Relaxed point defects in Ag2CuPTe4 (I-4)

Each is one defect in a periodic cell, named by the atoms that it adds and removes. Nearby atoms may have rearranged, and its site needn't be the most stable one. Unless it was free, the lattice is the bulk crystal's, which may come from another functional.

One interstitial Ga atom (Ag12Cu6GaP6Te24, charge +3), relaxed in r2SCAN+rVV10:
49
Lattice="-9.4095 3.1365 -5.7329 -3.1365 9.4095 5.7329 3.1365 9.4095 -5.7329" pbc="T T T"
Ag -5.664 9.982 -9.166
Ag -6.321 15.693 -8.563
Te -7.984 7.572 -7.258
Te -4.577 11.362 -7.096
Te -7.971 14.036 -7.025
Cu -6.344 6.265 -5.859
Ag -9.365 9.413 -5.79
Ag -3.153 9.424 -5.776
Cu -0.054 12.496 -5.661
Cu -6.335 12.636 -5.748
Te -4.951 7.871 -4.454
Te -7.588 10.91 -4.406
Te -7.517 17.122 -4.373
Te -7.618 4.707 -4.297
Te 1.335 7.943 -4.328
Te -1.401 10.892 -4.269
Te -4.901 14.161 -4.335
P -6.159 3.227 -2.877
Ag -3.23 6.367 -2.903
P -6.266 9.373 -2.931
Ag -9.389 12.439 -2.945
Ag -3.233 12.48 -2.898
P -6.206 15.599 -2.779
Ag -3.212 18.748 -2.804
P -0.11 9.483 -2.714
Te -7.861 14.263 -1.463
Te -1.571 14.295 -1.538
Te -4.622 4.55 -1.374
Te -7.771 8.02 -1.436
Te -1.59 8.01 -1.374
Te -10.959 10.728 -1.416
Te -4.763 10.743 -1.416
Te -4.721 16.983 -1.272
Te -1.63 1.597 -1.245
Ag -6.291 12.531 -0.071
Ag -6.24 6.265 -0.024
Cu -3.238 9.338 -0.021
Cu -9.352 9.407 -0.019
Ag -12.392 12.479 0.036
Ag -0.199 12.575 0.162
Cu -3.146 15.547 0.155
Te -1.74 4.723 1.339
Te -8.009 10.992 1.409
Te -4.536 7.778 1.456
Te -1.887 10.877 1.452
Te -4.607 13.981 1.497
Ga -1.274 14.524 1.574
P -3.09 6.248 2.805
P -3.328 12.345 2.947

One interstitial Ga atom (Ag12Cu6GaP6Te24, charge +1), loosely relaxed in r2SCAN+rVV10:
49
Lattice="-9.4095 3.1365 -5.7329 -3.1365 9.4095 5.7329 3.1365 9.4095 -5.7329" pbc="T T T"
Ag -5.985 9.677 -8.599
Te -7.978 7.586 -7.146
Te -7.856 13.968 -7.13
Te -4.523 11.285 -6.999
Cu -6.326 6.266 -5.792
Ag -9.363 9.499 -5.8
Cu -6.322 18.73 -5.786
Ag -3.053 9.344 -5.695
Cu -6.298 12.57 -5.74
Ag -9.42 21.833 -5.695
Te -7.638 4.62 -4.386
Te -4.991 7.914 -4.411
Te -4.906 14.208 -4.412
Te -7.646 10.977 -4.335
Te -1.403 11 -4.313
Te 1.309 7.869 -4.209
Te -7.59 17.152 -4.235
Ag -9.432 6.277 -2.975
Ag -3.311 12.5 -2.956
P -6.231 3.138 -2.91
Ag -3.18 6.406 -2.92
P -6.327 9.404 -2.9
Ag -3.26 18.724 -2.862
P -0.07 9.528 -2.832
Ag -9.438 12.526 -2.836
P -6.19 15.608 -2.815
Te -1.527 14.229 -1.629
Te -4.663 4.513 -1.491
Te -7.829 7.992 -1.457
Te -1.631 1.6 -1.352
Te -1.561 8.093 -1.415
Te -11.039 10.709 -1.426
Te -4.803 10.778 -1.414
Te -7.823 14.304 -1.401
Te -4.682 16.935 -1.28
Ag -6.19 6.264 -0.112
Cu -3.216 9.402 -0.06
Cu -3.153 3.117 -0.042
Ag -6.343 12.506 -0.003
Ag -0.031 12.503 0.021
Cu -3.059 15.493 0.067
Te -1.747 4.761 1.254
Te -4.531 7.807 1.384
Te -8.101 10.936 1.37
Te -1.861 10.941 1.414
Te -4.589 13.99 1.473
Ga -1.293 14.354 1.459
P -3.129 6.24 2.743
P -3.284 12.387 2.926
